Relaxed structures: amorphous SiO2/HfO2 with an oxide layer of 50% Ba and 50% Sn

Each slab has the added oxide between SiO2 below and HfO2 above. Learned potentials melted, quenched and relaxed it. DFT then relaxed only its middle, for up to 12 steps.

A slab (Ba4Hf24O108Si24Sn4), relaxed in r2SCAN:
164
Lattice="10.5 0 0 0 10.5 0 0 0 30" pbc="T T F"
O 6.974 1.133 5.442
O 4.211 0.313 5.622
O 9.504 0.503 5.632
O 8.792 3.213 5.631
O 1.548 0.157 5.666
Si 8.408 1.641 6.03
O 10.424 8.464 6.159
Si 5.689 0.572 6.292
Si 2.854 0.858 6.338
O 9.564 5.928 6.28
Si 0.152 10.073 6.325
O 3.076 2.492 6.413
Si 8.686 4.574 6.577
O 7.142 5.053 6.558
O 6.045 9.573 6.787
Si 9.586 7.378 7.057
O 4.683 4.481 7.175
O 8.088 7.968 7.156
O 5.433 1.809 7.329
Si 4.251 2.934 7.475
Si 5.97 5.375 7.622
O 8.391 1.663 7.665
O 5.741 6.997 7.701
Si 6.633 8.383 7.699
O 2.651 0.529 7.948
O 0.504 2.255 8.003
O 0.215 10.229 7.961
O 9.149 4.119 8.071
Si 9.465 2.589 8.467
Si 1.196 0.878 8.582
O 10.138 7.206 8.59
O 3.826 2.789 9.014
O 6.43 4.784 9.058
O 6.766 9.087 9.142
O 9.268 2.18 10.009
O 1.703 1.381 10.055
Si 2.741 2.648 10.169
O 8.215 6.386 10.156
Si 9.765 6.902 10.154
O 1.956 4.034 10.289
O 4.372 8.85 10.446
Si 7.054 5.308 10.461
Si 5.923 9.368 10.498
O 5.791 0.498 10.657
O 0.052 5.66 10.84
O 9.963 8.253 11.025
O 1.825 9.34 11.059
O 7.415 3.918 11.193
O 3.732 2.449 11.44
Si 9.701 1.888 11.545
Si 0.957 4.483 11.503
O 6.063 6.112 11.499
Si 3.317 9.234 11.643
O 10.199 0.361 11.686
Si 4.835 1.266 11.735
O 6.625 8.664 11.81
O 0.212 3.087 11.944
Si 0.371 9.352 11.874
O 3.87 0.121 12.333
O 5.847 2.125 12.634
O 8.45 2.077 12.617
Si 7.165 3.086 12.561
Si 6.634 7.231 12.61
O 1.788 5.01 12.74
O 3.435 8.165 12.835
Ba 4.115 4.742 13.404
O 7.973 6.783 13.369
O 0.633 8.996 13.38
O 6.741 4.128 13.714
O 5.514 7.132 13.815
Si 4.213 8.041 14.282
Ba 0.549 6.541 14.361
O 9.486 4.498 14.517
O 4.729 9.498 14.814
Sn 7.839 5.356 14.952
O 3.236 7.238 15.225
O 6.242 1.339 15.415
Ba 9.128 2.056 15.494
O 9.581 9.981 15.67
O 3.805 3.465 15.848
Ba 1.656 9.647 15.902
Si 5.569 10.395 15.933
O 7.159 3.995 16.342
O 7.712 6.741 16.39
Sn 5.586 2.877 16.51
O 6.797 9.546 16.493
O 0.87 4.913 16.569
Sn 8.635 8.588 16.584
O 0.908 1.789 16.733
O 4.351 0.527 16.863
Sn 2.084 3.416 16.915
O 0.043 7.572 16.901
Hf 0.696 6.15 18.175
O 2.671 4.873 18.33
O 5.792 2.37 18.433
O 5.661 5.048 18.503
O 8.408 8.097 18.491
O 2.172 10.312 18.534
O 2.467 2.36 18.635
O 9.272 5.452 18.599
O 2.357 7.445 18.587
O 5.633 7.576 18.627
O 9.298 10.46 18.566
O 9.221 2.465 18.654
Hf 7.392 6.285 18.743
Hf 4.01 0.822 18.918
Hf 0.498 1.099 18.895
O 5.878 10.436 18.889
Hf 4.065 6.296 19.012
Hf 7.594 0.963 19.149
Hf 9.356 3.897 20.048
O 0.707 4.814 19.983
Hf 5.773 3.697 20.123
Hf 2.15 8.845 20.087
Hf 9.303 8.903 20.139
Hf 2.372 3.708 20.191
O 7.5 4.785 20.23
Hf 5.819 8.869 20.171
O 3.94 9.922 20.328
O 0.411 7.558 20.432
O 0.499 10.107 20.352
O 4.114 2.227 20.537
O 0.592 2.319 20.532
O 4.056 4.837 20.496
O 7.404 2.282 20.603
O 7.457 7.432 20.587
O 4.002 7.489 20.632
O 7.633 10.053 20.555
O 2.257 3.411 22.243
O 5.769 3.409 22.246
O 9.265 3.411 22.246
O 2.261 8.659 22.238
O 5.769 8.659 22.24
O 9.264 8.659 22.239
O 2.26 0.882 22.438
O 5.765 0.881 22.435
O 9.262 0.883 22.441
O 2.263 6.131 22.439
O 5.761 6.129 22.435
O 9.261 6.13 22.439
Hf 0.511 1.998 22.73
Hf 4.012 1.996 22.722
Hf 7.514 2 22.728
Hf 0.511 7.245 22.721
Hf 4.013 7.246 22.723
Hf 7.512 7.247 22.721
Hf 2.26 4.659 23.83
Hf 5.762 4.662 23.829
Hf 9.261 4.66 23.832
Hf 2.261 9.907 23.825
Hf 5.764 9.91 23.825
Hf 9.262 9.907 23.826
O 4.013 0.555 24.248
O 0.514 3.363 24.206
O 4.009 3.364 24.194
O 7.517 3.365 24.204
O 0.514 8.61 24.195
O 4.013 8.614 24.194
O 7.515 8.613 24.196
O 0.511 0.553 24.256
O 7.511 0.557 24.255
O 0.51 5.807 24.253
O 4.013 5.807 24.256
O 7.508 5.808 24.253

A slab (Ba4Hf24O108Si24Sn4), relaxed in r2SCAN:
164
Lattice="10.5 0 0 0 10.5 0 0 0 30" pbc="T T F"
O 3.003 5.303 5.464
O 2.218 7.992 5.497
O 0.328 6.162 5.697
O 0.389 10.054 5.734
O 3.007 0.001 6.026
O 3.948 2.685 6.017
Si 1.937 6.441 6.002
O 8.006 0.011 6.155
O 5.602 4.932 6.244
O 9.13 8.247 6.223
Si 4.059 4.326 6.31
Si 1.809 9.397 6.259
O 8.254 5.712 6.461
Si 9.46 9.825 6.518
Si 9.542 6.713 6.575
Si 3.913 1.186 6.736
O 5.473 0.71 6.892
Si 6.841 5.403 7.241
Si 6.946 0.243 7.398
O 2.064 6.485 7.627
O 3.537 4.511 7.79
O 1.465 8.93 7.822
O 9.767 10.467 8.008
O 6.519 6.773 8.064
O 10.076 6.903 8.101
O 3.166 1.264 8.182
O 7.665 1.368 8.349
O 7.048 4.171 8.296
O 6.835 9.361 8.268
Si 1.074 7.456 8.462
Si 9.141 1.09 9.024
Si 6.793 7.977 9.123
O 10.055 2.446 9.26
Si 3.357 4.551 9.393
O 2.042 3.632 9.616
Si 2.972 0.831 9.698
Si 6.384 3.688 9.737
O 3.515 9.803 9.695
O 4.824 4.086 9.878
O 1.348 7.62 10.045
O 8.107 7.588 9.966
O 5.544 8.06 10.123
O 1.477 1.131 10.197
O 6.343 2.109 10.195
Si 0.874 2.658 10.169
O 3.17 5.918 10.276
O 8.909 0.41 10.475
Si 4.542 9.146 10.731
O 3.845 1.646 10.784
O 7.178 4.448 10.936
Si 2.473 7.113 11.11
Si 5.369 1.452 11.313
O 5.424 10.287 11.506
O 0.386 3.239 11.57
Si 8.377 7.506 11.551
O 3.592 8.217 11.675
O 9.777 6.851 11.953
Si 9.166 10.308 11.963
O 8.163 8.979 12.136
O 7.263 6.602 12.334
Si 6.805 5.016 12.396
O 0.129 9.934 12.353
O 1.789 6.802 12.53
O 5.571 2.213 12.691
O 2.584 3.988 12.788
O 5.224 5.137 12.782
O 8.414 0.812 13.037
Si 1.014 3.687 13.004
Si 0.31 6.577 13.152
O 0.227 5.018 13.548
Sn 4.343 3.498 13.568
O 7.571 4.277 13.625
Ba 1.901 0.15 14.047
O 0.607 2.503 13.996
Ba 5.643 7.814 13.967
O 0.09 7.513 14.495
Si 8.313 0.64 14.627
O 3.503 2.158 14.707
O 7.851 9.466 14.956
O 3.863 9.513 15.135
O 7.247 1.75 15.231
O 9.685 0.753 15.46
Hf 7.249 3.814 15.487
O 5.134 3.932 15.519
Sn 8.936 7.929 15.596
Sn 0.173 2.599 15.943
O 7.957 6.248 15.985
O 1.602 4.082 16.083
O 8.999 3.619 16.224
O 5.001 7.042 16.293
Hf 3.275 3.145 16.445
O 1.765 1.444 16.47
Sn 4.349 8.849 16.849
Ba 1.312 6.16 17.516
O 9.555 7.806 17.48
Ba 8.297 0.902 17.779
O 3.604 4.731 17.843
O 5.877 9.933 17.769
O 6.164 2.263 18.141
O 0.005 2.387 18.093
O 10.497 10.082 18.121
O 3.193 10.157 18.125
O 6.755 4.906 18.169
Hf 8.224 6.337 18.238
O 3.373 7.611 18.173
O 3.266 2.229 18.315
O 6.573 7.519 18.318
Hf 4.962 6.19 18.403
Hf 1.434 0.901 18.505
Hf 4.798 0.902 18.755
O 9.602 5.074 18.753
Hf 6.511 3.477 19.697
O 1.515 4.716 19.7
Hf 10.147 8.906 19.694
Hf 10.322 3.546 19.762
Hf 3.179 3.728 19.789
Hf 3.009 8.789 19.841
Hf 6.577 8.843 19.807
O 8.293 9.882 19.797
O 4.927 4.806 19.997
O 1.305 7.566 20.047
O 8.375 2.68 20.077
O 8.481 7.337 20.084
O 1.448 10.063 20.12
O 1.465 2.205 20.209
O 4.856 7.431 20.197
O 4.886 10.016 20.184
O 4.906 2.242 20.3
O 3.148 3.379 21.878
O 6.645 3.379 21.874
O 10.146 3.381 21.875
O 3.148 8.626 21.861
O 6.651 8.63 21.86
O 10.155 8.627 21.858
O 3.149 0.851 22.065
O 6.648 0.853 22.069
O 10.151 0.853 22.063
O 3.151 6.097 22.061
O 6.649 6.1 22.053
O 10.15 6.099 22.058
Hf 1.401 7.214 22.341
Hf 4.9 7.216 22.34
Hf 8.4 7.217 22.339
Hf 1.4 1.967 22.357
Hf 4.899 1.968 22.361
Hf 8.4 1.968 22.358
Hf 3.149 9.875 23.449
Hf 10.151 9.876 23.446
Hf 3.15 4.632 23.459
Hf 6.649 4.635 23.454
Hf 10.148 4.633 23.457
Hf 6.65 9.877 23.45
O 1.395 3.334 23.831
O 4.901 3.337 23.834
O 8.397 3.339 23.83
O 1.399 8.578 23.817
O 4.903 8.583 23.812
O 8.402 8.584 23.812
O 1.399 0.52 23.878
O 4.896 0.524 23.884
O 8.403 0.525 23.879
O 1.4 5.777 23.875
O 4.901 5.781 23.875
O 8.397 5.783 23.873

A slab (Ba4Hf24O108Si24Sn4), relaxed in r2SCAN:
164
Lattice="10.5 0 0 0 10.5 0 0 0 29" pbc="T T F"
O 5.545 3.432 5.031
O 0.218 3.483 5.026
O 7.656 1.917 5.1
O 2.867 2.865 5.064
O 0.972 0.906 5.162
O 0.403 8.743 5.22
O 8.999 10.304 5.219
O 10.279 6.094 5.337
O 8.203 4.44 5.435
Si 1.363 2.436 5.553
Si 7.058 3.302 5.647
O 2.228 7.192 5.749
Si 0.024 10.211 5.741
Si 9.795 4.607 5.787
Si 4.264 2.882 5.91
Si 7.805 0.562 5.964
Si 0.621 7.326 5.96
O 6.435 10.212 5.96
O 4.045 9.175 6.21
O 4.459 1.349 6.439
Si 5.028 10.358 6.742
Si 3.308 7.849 6.758
O 4.31 6.599 7.048
O 1.403 2.57 7.174
O 6.815 3.069 7.218
O 4.238 3.925 7.168
O 10.083 4.404 7.398
O 0.079 10.281 7.378
O 8.265 0.832 7.509
O 0.199 7.421 7.544
O 2.075 5.135 7.579
Si 3.682 5.298 7.801
Si 1.043 3.939 7.974
O 2.537 8.238 8.147
O 5.268 10.115 8.322
Si 9.358 0.05 8.431
Si 6.566 3.233 8.824
Si 1.147 7.72 8.813
O 8.593 9.207 8.819
O 6.684 4.821 9.08
O 5.12 2.569 9.259
O 3.922 5.565 9.37
O 1.131 3.536 9.511
O 7.192 7.266 9.51
O 9.875 0.854 9.725
O 1.299 6.415 9.782
O 0.581 8.82 9.855
Si 5.079 9.653 9.852
O 7.573 2.623 9.968
O 4.448 8.179 10.048
Si 7.785 8.641 10.073
Si 7.037 5.856 10.272
O 4.152 0.325 10.489
Si 4.307 6.644 10.527
O 6.566 9.62 10.52
Si 4.517 1.899 10.615
Si 1.598 3.259 11.019
O 3.172 2.731 11.099
O 8.299 5.596 11.209
O 5.654 6.012 11.157
Si 10.017 1.007 11.344
O 8.83 8.431 11.296
Si 1.581 6.255 11.384
Si 10.444 8.666 11.354
Si 7.352 2.37 11.587
O 5.729 1.988 11.713
O 0.584 2.184 11.655
O 3.156 6.583 11.664
O 1.464 4.685 11.799
O 8.525 1.28 11.936
O 0.094 10.134 12.022
O 0.638 7.387 12.085
O 7.439 3.522 12.691
Sn 8.204 5.343 13.206
Ba 4.652 4.215 13.402
O 6.455 6.055 13.692
O 9.916 5.207 14.036
O 2.058 8.489 14.978
O 3.782 5.501 15.334
O 0.915 1.136 15.404
O 8.278 6.748 15.44
Ba 8.995 9.326 15.455
O 3.822 0.286 15.637
O 6.002 4.15 15.639
O 6.8 10.458 15.745
Sn 6.359 6.253 15.756
O 5.139 7.826 15.797
Sn 9.862 5.614 16.128
Hf 2.875 7.135 16.165
Sn 1.985 10.118 16.183
O 9.966 3.659 16.372
Ba 7.652 2.234 16.538
O 1.148 6.248 16.54
Hf 5.181 9.727 16.503
Hf 0.921 2.394 16.916
Hf 4.424 4.44 17.004
O 2.77 3.33 17.09
O 0.24 9.448 17.102
O 3.123 8.802 17.418
O 6.089 5.757 17.704
O 9.175 6.1 17.932
O 2.278 0.877 18.008
O 10.039 1.411 17.988
O 3.591 6.05 17.966
O 5.012 2.865 18.328
O 8.115 9.691 18.29
O 5.233 9.85 18.53
O 7.907 2.914 18.858
Hf 10.031 9.893 18.962
O 1.109 3.253 19.057
Hf 3.028 2.611 19.154
Hf 3.117 9.666 19.322
Ba 1.173 6.328 19.515
O 1.277 9.057 19.536
Hf 4.941 6.241 19.616
Hf 8.086 6.23 19.559
Hf 9.738 2.706 19.659
O 6.466 7.565 19.715
Hf 6.825 9.635 19.783
Hf 6.251 2.88 19.938
O 3.753 4.395 20.128
O 6.515 4.918 20.079
O 9.062 7.976 20.138
O 3.555 1.006 20.213
O 3.743 7.868 20.158
O 9.355 0.858 20.285
O 6.604 0.995 20.302
O 9.258 4.642 20.254
O 5.18 2.734 21.835
O 10.431 2.735 21.837
O 5.182 6.237 21.837
O 10.432 6.236 21.838
O 5.182 9.735 21.837
O 10.432 9.735 21.836
O 2.653 2.733 22.031
O 7.903 2.733 22.03
O 2.653 6.231 22.032
O 7.904 6.232 22.032
O 2.654 9.73 22.032
O 7.903 9.732 22.032
Hf 3.766 0.982 22.319
Hf 9.017 0.982 22.319
Hf 3.767 4.482 22.32
Hf 9.019 4.481 22.32
Hf 3.768 7.982 22.321
Hf 9.018 7.983 22.321
Hf 1.181 2.731 23.42
Hf 6.431 2.731 23.421
Hf 1.181 6.23 23.423
Hf 6.432 6.23 23.422
Hf 1.182 9.729 23.422
Hf 6.431 9.73 23.421
O 2.327 0.98 23.843
O 5.135 0.986 23.793
O 7.577 0.98 23.843
O 10.386 0.984 23.794
O 2.327 4.481 23.846
O 5.136 4.484 23.792
O 7.577 4.48 23.845
O 10.385 4.484 23.794
O 2.326 7.978 23.845
O 5.135 7.985 23.796
O 7.576 7.98 23.844
O 10.385 7.986 23.797

A slab (Ba4Hf24O108Si24Sn4), relaxed in r2SCAN:
164
Lattice="10.5 0 0 0 10.5 0 0 0 29" pbc="T T F"
O 1.528 5.65 5.063
O 10.086 7.745 5.162
O 4.692 8.739 5.203
O 2.846 0.21 5.311
O 0.362 1.265 5.338
O 2.357 2.89 5.264
O 7.409 8.107 5.25
O 3.949 4.829 5.687
Si 0.961 7.053 5.744
O 2.122 8.178 5.682
O 8.904 10.155 5.732
Si 1.901 1.433 5.826
Si 2.369 4.428 5.817
Si 8.849 8.543 5.883
Si 3.306 9.261 5.91
O 8.444 2.309 5.963
O 6.804 4.389 5.976
Si 5.981 8.136 6.014
Si 9.491 1.085 6.183
Si 5.364 5.053 6.457
O 5.612 6.641 6.497
Si 8.04 3.655 6.787
O 9.398 4.539 7.038
O 1.598 4.3 7.273
O 0.579 6.617 7.261
O 6.166 9.104 7.321
O 1.927 1.31 7.459
O 8.875 8.168 7.457
O 3.611 9.394 7.509
O 9.86 1.13 7.77
Si 0.256 5.11 7.776
O 5.057 4.369 7.888
O 7.438 3.297 8.264
Si 4.966 9.235 8.4
Si 0.757 1.27 8.575
Si 6.105 3.902 9.018
Si 8.629 8.43 9.049
O 4.95 0.108 9.248
O 0.994 10.297 9.215
O 5.098 7.872 9.325
O 0.232 5.001 9.37
O 7.659 7.243 9.534
O 1.075 2.275 9.748
O 10.063 8.159 9.716
O 7.994 9.829 9.674
O 5.502 2.71 9.891
O 6.208 5.251 9.929
Si 6.191 6.887 10.059
Si 0.743 9.112 10.237
Si 5.039 1.254 10.38
O 2.092 8.262 10.48
O 3.517 1.549 11.013
Si 0.579 4.755 10.964
Si 2.041 2.331 11.082
O 2.019 3.933 11.24
Si 7.757 10.454 11.196
O 6.27 0.688 11.319
O 8.966 1.035 11.549
O 0.902 6.219 11.608
O 9.854 4.112 11.719
O 6.072 7.152 11.664
O 0.293 9.702 11.669
O 3.552 6.47 11.762
Si 2.125 7.248 11.754
O 1.157 1.586 12.241
Si 10.363 0.61 12.313
O 7.91 9.243 12.259
Si 4.867 6.718 12.672
O 1.967 8.081 13.121
Ba 8.28 5.136 13.197
O 5.405 5.277 13.266
O 10.012 0.282 13.892
O 4.578 7.745 13.893
O 3.819 3.106 14.093
Sn 8.43 9.455 14.163
O 7.069 0.38 14.424
Ba 3.833 0.509 14.454
Si 4.595 4.415 14.463
O 8.642 7.552 14.68
Sn 2.592 7.316 14.826
O 3.589 5.573 15.117
O 0.94 6.294 15.245
O 1.761 1.388 15.436
O 5.783 4.247 15.575
O 8.921 4.783 15.921
O 2.335 8.86 16.01
Sn 0.119 0.709 16.05
Ba 6.059 6.813 16.077
Hf 9.765 6.516 16.249
O 8.981 10.041 16.172
Hf 6.802 0.647 16.347
Ba 1.983 3.803 16.441
O 5.749 9.415 16.379
O 5.191 1.766 16.488
O 10.287 2.309 17.253
O 7.541 2.256 17.531
Hf 5.681 3.502 17.52
O 8.181 7.345 17.508
O 0.279 7.801 17.736
O 0.086 5.212 17.805
O 4.117 4.71 17.892
O 3.9 7.66 17.904
O 0.437 10.325 17.92
Hf 9.04 3.819 17.956
O 7.206 4.805 18.02
Hf 2.143 8.916 18.091
O 3.689 10.37 18.053
O 7.315 10.194 18.202
Sn 5.325 9.174 18.329
Hf 9.137 8.973 18.362
O 2.088 2.28 19.067
O 5.497 2.291 19.248
O 6.002 7.616 19.27
Hf 0.394 1.271 19.449
Hf 3.835 6.094 19.386
Hf 3.709 1.23 19.542
Hf 7.385 1.273 19.514
Hf 7.435 6.272 19.484
Hf 0.409 6.37 19.484
O 9.116 2.4 19.577
O 2.075 7.564 19.557
O 9.162 7.616 19.828
O 9.126 5.015 19.861
O 2.092 5.109 19.928
O 9.148 10.378 19.914
O 5.61 5.209 20.029
O 2.018 10.342 19.959
O 5.51 10.359 19.982
O 0.342 1.007 21.587
O 3.843 1.005 21.589
O 7.345 1.008 21.588
O 0.345 6.255 21.586
O 3.844 6.255 21.584
O 7.343 6.258 21.586
O 0.347 3.729 21.782
O 3.846 3.729 21.783
O 7.345 3.73 21.781
O 0.35 8.98 21.784
O 3.846 8.979 21.784
O 7.346 8.981 21.783
Hf 2.096 4.844 22.07
Hf 5.596 4.844 22.07
Hf 9.096 4.844 22.069
Hf 2.098 10.094 22.074
Hf 5.596 10.094 22.073
Hf 9.098 10.094 22.071
Hf 0.346 2.257 23.171
Hf 3.846 2.259 23.173
Hf 7.346 2.259 23.171
Hf 0.347 7.507 23.17
Hf 3.845 7.506 23.171
Hf 7.345 7.508 23.17
O 2.094 0.966 23.543
O 5.596 0.966 23.543
O 9.096 0.962 23.543
O 2.098 6.215 23.54
O 5.594 6.214 23.54
O 9.095 6.212 23.541
O 2.096 3.407 23.6
O 5.596 3.406 23.597
O 9.096 3.403 23.594
O 2.096 8.656 23.602
O 5.596 8.655 23.599
O 9.097 8.652 23.594

A slab (Ba4Hf24O108Si24Sn4), relaxed in r2SCAN:
164
Lattice="10.5 0 0 0 10.5 0 0 0 30" pbc="T T F"
O 2.196 9.582 5.479
O 3.457 1.497 5.618
O 4.907 9.695 5.637
O 2.229 6.995 5.764
O 3.56 4.339 5.861
O 10.252 8.343 5.994
Si 3.481 10.419 6.049
Si 1.383 8.343 6.197
O 7.583 8.795 6.249
Si 3.714 2.834 6.548
Si 2.72 5.62 6.527
Si 6.082 9.27 6.714
O 9.355 0.16 6.834
O 10.402 2.577 6.758
O 1.267 4.969 6.848
Si 9.071 9.065 6.905
O 5.261 2.635 7.068
O 6.335 0.138 7.529
Si 0.986 3.529 7.522
Si 9.438 1.567 7.614
O 2.467 2.821 7.645
O 5.471 8.047 7.577
O 3.37 10.364 7.689
O 7.912 2.169 7.767
O 3.667 6.087 7.774
O 1.453 8.596 7.803
Si 6.341 1.71 7.884
O 9.073 8.654 8.493
Si 4.519 7.212 8.586
Si 2.511 9.425 8.707
O 0.241 3.894 8.896
O 10.253 1.353 9.008
O 9.43 6.233 9.234
O 3.45 8.221 9.297
O 5.944 2.115 9.395
O 5.444 6.474 9.686
Si 9.074 7.706 9.768
Si 10.298 5.053 9.964
O 1.997 10.252 9.951
O 6.883 10.487 10.548
Si 9.79 1.523 10.578
Si 6.829 1.554 10.621
O 8.352 2.239 10.621
O 1.165 5.621 10.626
O 7.677 7.653 10.597
O 10.268 8.165 10.798
Si 6.366 6.712 10.989
O 9.51 0.093 11.31
O 9.45 4.601 11.293
O 0.447 2.195 11.524
Si 2.611 10.325 11.453
O 6.977 5.323 11.561
O 2.957 1.367 11.688
O 3.844 9.417 11.873
Si 10.347 9.372 11.881
O 6.154 2.096 12
Si 1.898 5.347 12.04
O 3.161 6.303 12.114
O 2.401 3.83 12.166
O 5.618 7.46 12.183
Si 1.858 2.343 12.331
O 1.317 9.847 12.318
Si 8.292 4.891 12.4
Ba 6.95 9.607 12.704
Sn 3.778 7.864 13.053
O 9.622 8.803 13.226
O 7.865 3.629 13.356
O 0.933 5.526 13.363
Si 6.667 2.463 13.478
O 8.766 6.016 13.524
O 1.848 1.989 13.94
Sn 10.425 7.136 13.918
O 5.382 3.202 14.195
O 1.894 8 14.152
O 7.175 1.197 14.29
O 4.081 0.304 14.511
O 4.813 7.946 14.703
Si 2.817 1.111 14.978
Si 4.835 3.267 15.718
O 1.781 0.171 15.835
O 4.313 4.818 15.856
O 10.439 7.482 15.905
O 3.412 2.392 15.985
Ba 1.492 4.446 15.952
Ba 8.029 4.662 16.077
Sn 1.564 8.738 16.057
Sn 4.744 6.713 16.246
Ba 6.002 10.36 16.172
O 6.075 2.768 16.626
O 9.979 3.195 16.7
O 6.564 7.247 16.662
O 2.93 7.433 16.71
O 1.202 8.915 18.169
O 4.694 1.038 18.343
O 8.133 1.137 18.281
O 4.66 6.3 18.329
O 1.206 1.227 18.425
O 1.553 3.732 18.395
O 8.365 6.298 18.378
O 4.791 8.8 18.432
Hf 9.886 2.358 18.467
O 8.035 3.653 18.486
O 1.191 6.391 18.478
O 8.241 8.833 18.461
O 4.634 3.571 18.576
Hf 6.406 2.359 18.744
Hf 6.594 7.54 18.726
Hf 2.982 2.272 18.834
Hf 2.963 7.495 18.835
Hf 9.968 7.499 18.805
Hf 4.732 10.181 19.934
Hf 1.163 10.286 19.896
Hf 8.198 10.268 19.913
Hf 1.233 4.925 19.975
Hf 4.724 4.933 20.004
Hf 8.25 4.949 19.991
O 9.917 0.81 20.118
O 6.482 6.072 20.121
O 2.964 0.808 20.229
O 6.444 0.845 20.166
O 10.005 3.566 20.244
O 2.998 6.064 20.25
O 9.974 6.106 20.286
O 2.901 8.818 20.352
O 6.478 8.817 20.401
O 10.073 8.788 20.356
O 2.953 3.521 20.485
O 6.434 3.559 20.451
O 1.219 4.698 22.089
O 4.718 4.697 22.09
O 8.22 4.699 22.089
O 1.219 9.947 22.071
O 4.715 9.945 22.07
O 8.217 9.946 22.073
O 1.22 2.175 22.28
O 4.723 2.173 22.279
O 8.222 2.175 22.281
O 1.219 7.42 22.272
O 4.72 7.421 22.273
O 8.22 7.42 22.272
Hf 2.972 3.289 22.575
Hf 6.471 3.289 22.576
Hf 9.97 3.291 22.575
Hf 2.97 8.538 22.555
Hf 6.47 8.537 22.555
Hf 9.97 8.536 22.555
Hf 1.221 0.7 23.658
Hf 4.721 0.699 23.658
Hf 8.222 0.7 23.66
Hf 1.219 5.956 23.668
Hf 4.719 5.957 23.669
Hf 8.219 5.957 23.67
O 2.968 4.665 24.044
O 6.47 4.665 24.044
O 9.968 4.665 24.044
O 2.971 9.912 24.023
O 6.468 9.911 24.022
O 9.973 9.91 24.023
O 6.473 1.85 24.097
O 9.971 1.849 24.097
O 2.971 1.85 24.095
O 2.969 7.106 24.088
O 6.469 7.107 24.09
O 9.969 7.106 24.09

A slab (Ba4Hf24O108Si24Sn4), relaxed in r2SCAN:
164
Lattice="10.5 0 0 0 10.5 0 0 0 30" pbc="T T F"
O 2.8 1.732 5.407
O 3.78 4.45 5.5
O 2.109 9.531 5.64
O 5.702 6.305 5.755
O 2.849 6.98 5.832
Si 3.501 2.99 6.19
Si 4.111 5.93 6.151
O 8.087 7.658 6.226
Si 2.239 0.499 6.338
O 0.204 7.961 6.538
Si 1.842 8.138 6.481
O 8.111 5.045 6.628
Si 7.133 6.383 6.628
O 4.866 2.257 6.68
O 9.102 10.183 6.743
O 0.777 1.049 6.765
Si 9.228 8.556 6.995
O 8.94 2.442 7.053
Si 9.775 1.052 7.352
O 2.535 3.349 7.454
O 3.264 0.193 7.619
Si 8.142 3.76 7.653
O 4.159 5.885 7.775
O 6.579 3.515 7.931
O 2.259 8.384 8.05
Si 5.511 2.351 8.154
O 6.653 6.576 8.17
O 4.837 8.443 8.184
Si 3.508 9.333 8.513
Si 5.133 6.892 8.618
O 8.918 8.432 8.586
O 6.283 1.079 8.8
O 9.939 0.973 8.972
Si 2.794 3.078 9.023
O 4.367 2.756 9.223
O 8.663 4.085 9.164
O 1.833 1.849 9.595
O 2.801 4.394 10.014
O 3.442 9.722 10.047
Si 0.526 1.005 10.148
O 4.673 6.494 10.116
Si 9.258 9.133 10.103
Si 6.802 0.81 10.342
O 0.255 9.879 10.415
O 7.939 10.131 10.384
Si 8 3.79 10.569
O 7.398 2.283 10.798
O 6.91 4.954 10.862
Si 3.611 5.512 10.959
O 5.455 0.43 11.257
O 9.366 7.984 11.278
O 0.071 1.807 11.469
O 9.272 4.165 11.478
Si 4.113 9.971 11.476
O 2.53 6.255 11.801
O 4.752 4.907 12.173
O 4.553 8.605 12.188
Si 6.319 5.388 12.298
O 2.892 0.033 12.429
Si 9.921 7.847 12.828
O 6.365 6.912 12.884
Si 10.122 1.694 13.019
Si 9.201 4.641 12.99
O 0.886 8.632 13.059
O 8.743 0.922 13.223
O 9.93 6.122 13.204
O 7.549 4.746 13.34
Si 5.503 8.22 13.439
Si 1.746 9.964 13.554
O 9.983 3.304 13.675
O 0.814 0.829 13.76
O 6.365 9.536 13.774
O 8.923 8.462 13.892
Ba 2.506 5.613 14.144
Ba 4.753 1.091 14.548
O 4.685 7.612 14.739
Sn 8.117 10.211 14.715
O 2.612 9.698 14.886
O 3.279 3.084 14.966
O 7.237 1.659 15.523
Ba 7.262 6.5 15.617
O 9.554 0.125 16.128
O 7.576 8.882 16.127
Sn 3.595 8.487 16.332
Ba 10.403 2.671 16.385
O 2.041 7.261 16.406
O 1.765 4.577 16.532
O 5.317 4.597 16.666
O 4.884 9.91 16.655
Hf 3.561 3.459 16.817
O 8.369 4.401 16.842
Hf 6.811 3.015 16.921
O 4.981 1.991 17.141
Sn 8.886 9.35 17.531
Sn 1.676 5.942 17.967
O 4.108 7.449 18.111
O 9.529 7.401 18.075
O 2.56 2.241 18.267
Hf 5.389 0.301 18.433
O 6.917 6.826 18.427
O 7.15 1.788 18.531
O 3.37 4.772 18.619
O 7.109 9.614 18.61
O 0.03 4.844 18.693
O 0.039 9.661 18.654
O 3.299 10.02 18.699
O 10.395 1.837 18.797
O 6.767 4.354 18.799
Hf 8.576 5.537 18.783
Hf 5.194 5.753 18.865
Hf 1.513 0.545 19.146
O 1.686 7.188 19.521
O 4.948 1.784 19.926
Hf 3.487 8.389 19.972
Hf 3.292 3.082 20.09
Hf 0.106 3.256 20.118
Hf 6.983 8.195 20.097
Hf 10.318 8.173 20.082
Hf 6.661 2.914 20.154
O 8.666 3.949 20.432
O 8.692 6.796 20.395
O 5.13 7.017 20.389
O 5.245 9.548 20.387
O 1.733 1.785 20.648
O 1.737 4.344 20.631
O 5.08 4.265 20.566
O 8.697 9.358 20.621
O 1.646 9.473 20.604
O 3.426 3.077 22.221
O 6.926 3.076 22.223
O 10.425 3.078 22.225
O 3.426 8.325 22.222
O 6.925 8.326 22.223
O 10.425 8.327 22.221
O 3.426 0.353 22.418
O 6.926 0.354 22.419
O 10.426 0.354 22.419
O 3.426 5.604 22.419
O 6.927 5.603 22.419
O 10.427 5.605 22.415
Hf 1.675 4.491 22.707
Hf 5.176 4.491 22.707
Hf 8.677 4.49 22.706
Hf 1.675 9.741 22.704
Hf 5.176 9.74 22.706
Hf 8.675 9.742 22.706
Hf 3.426 1.827 23.805
Hf 6.926 1.828 23.807
Hf 10.426 1.827 23.807
Hf 3.426 7.077 23.806
Hf 6.928 7.076 23.806
Hf 10.426 7.076 23.805
O 1.675 0.68 24.229
O 5.176 0.681 24.231
O 8.676 0.682 24.231
O 1.679 3.121 24.179
O 5.172 3.121 24.18
O 8.673 3.123 24.181
O 1.675 5.93 24.231
O 5.177 5.931 24.231
O 8.678 5.93 24.231
O 1.674 8.371 24.177
O 5.175 8.371 24.179
O 8.675 8.371 24.179
